Relaxed structures: In0.4375Ga0.5625As/Al0.375Ga0.625As0.625Sb0.375 on GaAs(001)

Each layer is strained to the substrate's lattice, and an alloy is one quasirandom cell.

Bulk Al0.375Ga0.625As0.625Sb0.375, strained in its (001) plane (6 Al, 10 As, 10 Ga and 6 Sb atoms), relaxed in r2SCAN+rVV10:
32
Lattice="7.9917 0 0 0 7.9917 0 0 0 11.9937" pbc="T T T"
Ga 3.995 0.009 0.583
Al 7.987 7.852 0.629
Ga 4.087 3.998 0.685
Ga 7.89 4.099 0.754
As 5.982 4.048 2.233
Sb 5.983 7.968 2.246
Sb 1.999 4.027 2.255
Sb 1.999 7.954 2.255
Al 6.086 2.128 3.709
Ga 1.886 1.998 3.834
Al 5.982 5.891 3.827
Ga 2.022 5.988 3.938
Sb 4.018 2.024 5.292
As 7.936 2.039 5.307
As 4.039 5.948 5.308
As 7.961 5.964 5.299
Al 7.883 0 6.689
Al 7.989 4.008 6.794
Al 4.11 7.873 6.764
Ga 3.989 4.082 6.858
As 5.993 4.023 8.24
As 1.993 4.039 8.251
Sb 1.992 7.971 8.258
As 6.007 7.956 8.257
Ga 5.932 2.005 9.623
Ga 2.102 2.115 9.722
Ga 5.993 5.978 9.717
Ga 1.992 5.898 9.819
As 4.046 2.037 11.181
Sb 7.981 2.031 11.201
As 7.956 5.936 11.173
As 4.023 5.965 11.198

A superlattice of the two layers (9 Al, 38 As, 29 Ga, 10 In and 10 Sb atoms), relaxed in r2SCAN:
96
Lattice="7.9917 0 0 0 7.9917 0 0 0 36.0677" pbc="T T T"
In 7.944 7.967 0.722
In 7.971 4.018 0.754
Ga 4.004 4.076 0.847
Ga 4.033 7.902 0.86
As 5.908 4.005 2.346
As 2.069 4.092 2.274
As 2.049 7.892 2.262
As 5.933 7.98 2.381
In 2.031 1.999 3.789
Ga 5.939 2.015 3.773
Ga 2.018 5.988 3.77
Ga 5.965 5.975 3.78
As 7.987 5.919 5.145
As 7.873 2.091 5.236
As 3.993 5.996 5.229
As 4.097 1.992 5.351
Ga 4.017 4.032 6.691
Ga 7.943 4.037 6.696
Ga 4.034 7.953 6.701
In 7.95 7.97 6.729
As 1.999 4 8.046
As 2.113 0.007 8.149
As 5.963 4.101 8.169
As 5.873 7.897 8.272
In 2.077 2.033 9.74
In 5.93 2.028 9.75
In 2.063 5.969 9.735
Ga 5.927 5.975 9.737
As 7.887 5.995 11.134
As 0.011 1.997 11.264
As 4.101 5.975 11.37
As 4.001 2.013 11.494
In 7.946 4.041 12.816
In 7.962 7.946 12.823
Ga 4.03 7.956 12.84
Ga 4.038 4.03 12.859
As 2.083 4.112 14.281
As 2.092 7.882 14.311
As 5.902 0.002 14.406
As 5.904 3.995 14.415
In 2.024 2.022 15.795
Ga 5.947 1.999 15.828
Ga 2.054 5.975 15.819
Ga 5.939 5.995 15.81
As 7.983 5.976 17.161
As 7.891 2.021 17.288
As 4.006 5.983 17.309
As 4.079 2.016 17.374
Al 7.964 7.953 18.584
Ga 7.915 4.045 18.681
Ga 4.01 7.984 18.724
Ga 4.081 4.01 18.781
As 6.037 4.047 20.236
Sb 1.966 4.009 20.28
Sb 1.947 7.971 20.274
Sb 6.036 7.957 20.303
Al 6.105 2.136 21.729
Ga 1.882 1.993 21.874
Al 6.017 5.87 21.854
Ga 1.988 5.99 21.939
Sb 4.029 2.022 23.302
As 7.935 2.038 23.341
As 4.032 5.943 23.29
As 7.966 5.957 23.342
Al 7.882 7.989 24.712
Al 0.001 4.002 24.821
Al 4.11 7.862 24.765
Ga 3.988 4.085 24.859
As 5.993 4.023 26.247
As 1.996 4.037 26.261
Sb 1.994 7.968 26.268
As 6.004 7.951 26.266
Ga 5.937 2.004 27.629
Ga 2.096 2.115 27.729
Ga 6 5.973 27.726
Ga 1.988 5.893 27.828
As 4.046 2.039 29.168
Sb 7.98 2.032 29.225
As 7.956 5.927 29.198
As 4.026 5.958 29.186
Ga 3.992 0.009 30.54
Al 0.003 7.848 30.644
Ga 4.095 3.995 30.662
Ga 7.886 4.096 30.795
Sb 2.034 7.947 32.238
Sb 5.956 7.968 32.213
Sb 2.037 4.029 32.252
As 5.948 4.042 32.257
Al 6.038 2.098 33.711
Ga 1.944 1.99 33.814
Al 5.933 5.918 33.819
Ga 2.104 5.991 33.935
As 7.975 5.977 35.137
As 7.955 2.012 35.18
Sb 4.012 1.998 35.376
As 4.06 5.985 35.414
